Relaxed crystal structures

TlInS2 (I4/mcm), relaxed in r2SCAN+rVV10:
{"group": "I4/mcm", "cell": {"a": 7.703, "c": 6.786}, "sites": [["In", "4a", 0, 0, 0.25], ["Tl", "4b", 0, 0.5, 0.25], ["S", "8h", 0.1776, 0.6776, 0]]}

TlInS2 (P-6m2), relaxed in r2SCAN+rVV10:
{"group": "P-6m2", "cell": {"a": 3.743, "c": 7.756}, "sites": [["In", "1a", 0, 0, 0], ["Tl", "1f", "2/3", "1/3", 0.5], ["S", "2h", "1/3", "2/3", 0.2041]]}
